Relaxed structures from a DFT study of these cases:
- a (110) superlattice of rock-salt MgO and BeO; 2 and 2 cation planes in turn, stress-free
- wurtzite BeO; stress-free

They can include metastable forms, forms that only their symmetry keeps from distorting, and reference structures, such as a clean host or a free molecule. Many lattices were held, and may come from another functional. Learned potentials proposed many of the starting structures, and made any amorphous part.

A crystal, started in the rock salt structure (4 Be, 4 Mg and 8 O atoms), relaxed in PBEsol with the lattice free:
16
Lattice="0.0361 -0.1158 4.2956 3.9494 3.9506 -0.0794 -4.2323 4.2331 -0.1517" pbc="T T T"
O 0.123 1.822 0.036
O -0.097 5.983 0.126
O 1.911 3.898 0.305
Be 1.489 2.418 0.455
Be -0.725 6.503 1.516
Be 1.322 4.495 1.687
O -2.19 6.042 1.722
Mg -2.029 3.954 1.924
O -0.096 7.853 1.978
O 2.04 5.817 2.058
Mg 0.076 1.822 2.281
O 0.001 4.013 2.368
Be -0.529 4.515 3.785
Mg -0.105 7.892 4.017
O -1.912 3.864 4.14
Mg 2.015 5.794 4.11

A crystal, started in the rock salt structure (4 Be, 4 Mg and 8 O atoms), relaxed in r2SCAN+rVV10 with the lattice free:
16
Lattice="0.0395 -0.1147 4.268 3.9348 3.9356 -0.0751 -4.2166 4.2168 -0.1537" pbc="T T T"
O 0.123 1.815 0.039
O -0.096 5.96 0.121
O 1.912 3.881 0.304
Be 1.477 2.416 0.454
Be -0.727 6.485 1.503
Be 1.32 4.478 1.682
O -2.179 6.018 1.715
Mg -2.019 3.936 1.912
O 2.034 5.793 2.048
O -0.093 7.823 1.964
Mg 0.078 1.811 2.268
O 0.005 3.991 2.35
Be -0.53 4.505 3.753
Mg -0.097 7.863 3.993
O -1.902 3.849 4.112
Mg 2.014 5.772 4.091

A crystal, started in the rock salt structure (4 Be, 4 Mg and 8 O atoms), relaxed in LDA with the lattice free:
16
Lattice="0.0349 -0.1087 4.226 3.9173 3.9151 -0.0734 -4.1815 4.1786 -0.1431" pbc="T T T"
O 0.121 1.811 0.042
O -0.086 5.918 0.127
O 1.907 3.857 0.293
Be 1.491 2.386 0.438
Be -0.696 6.424 1.513
Be 1.327 4.438 1.668
O -2.153 5.974 1.714
Mg -2.006 3.913 1.907
O 2.023 5.763 2.027
O -0.086 7.778 1.952
Mg 0.076 1.811 2.238
O 0.008 3.965 2.328
Be -0.512 4.463 3.732
Mg -0.1 7.815 3.97
O -1.894 3.832 4.077
Mg 2.003 5.744 4.056
